Relaxed structures from a DFT study of CO adsorbed on bare GaAs(110)

They can include metastable forms and reference structures, such as a clean host or a free molecule. Learned potentials proposed many of the starting structures, and made any amorphous part.

A slab (As30CGa30O), relaxed in r2SCAN+rVV10 with the first 24 atoms held:
62
Lattice="11.9803 0 0 0 11.2952 0 0 0 25" pbc="T T F"
As 1.997 1.584 5
As 5.99 1.583 5.001
As 9.984 1.584 5
As 1.997 7.231 5
As 5.99 7.231 5
As 9.984 7.231 5
Ga 0 0.397 5.671
Ga 3.993 0.396 5.671
Ga 7.987 0.396 5.671
Ga 0 6.044 5.671
Ga 3.993 6.044 5.671
Ga 7.987 6.044 5.671
Ga 1.996 2.787 7.159
Ga 5.99 2.787 7.159
Ga 9.984 2.787 7.159
As 0 4.211 7.239
As 3.993 4.21 7.239
As 7.987 4.21 7.239
Ga 1.997 8.434 7.158
Ga 5.99 8.434 7.159
Ga 9.984 8.434 7.158
As 0 9.858 7.238
As 3.994 9.858 7.238
As 7.987 9.858 7.238
Ga -0.001 -0.001 9.233
Ga 3.993 0.005 9.224
Ga 7.988 0 9.233
As 1.995 1.434 9.232
As 5.992 1.434 9.232
As 9.984 1.436 9.234
Ga -0.001 5.643 9.235
Ga 3.993 5.637 9.238
Ga 7.988 5.643 9.234
As 1.997 7.074 9.228
As 5.99 7.073 9.228
As 9.983 7.079 9.232
As 0.007 4.212 11.233
As 3.993 4.199 11.234
As 7.98 4.212 11.233
As 0.002 9.86 11.228
As 3.993 9.864 11.191
As 7.985 9.86 11.228
Ga 1.996 2.772 11.315
Ga 5.991 2.772 11.316
Ga 9.984 2.797 11.305
Ga 2.004 8.44 11.287
Ga 5.983 8.44 11.287
Ga 9.984 8.441 11.298
Ga 7.989 0.398 12.8
Ga 11.978 0.398 12.799
Ga 3.993 6.044 12.786
Ga 7.99 6.056 12.79
Ga 11.977 6.056 12.79
Ga 3.993 0.262 12.92
As 1.996 1.576 13.467
As 5.991 1.575 13.467
As 9.983 1.59 13.461
As 2.002 7.242 13.452
As 5.985 7.242 13.452
As 9.984 7.245 13.464
C 3.985 10.34 14.721
O 3.977 9.962 15.781
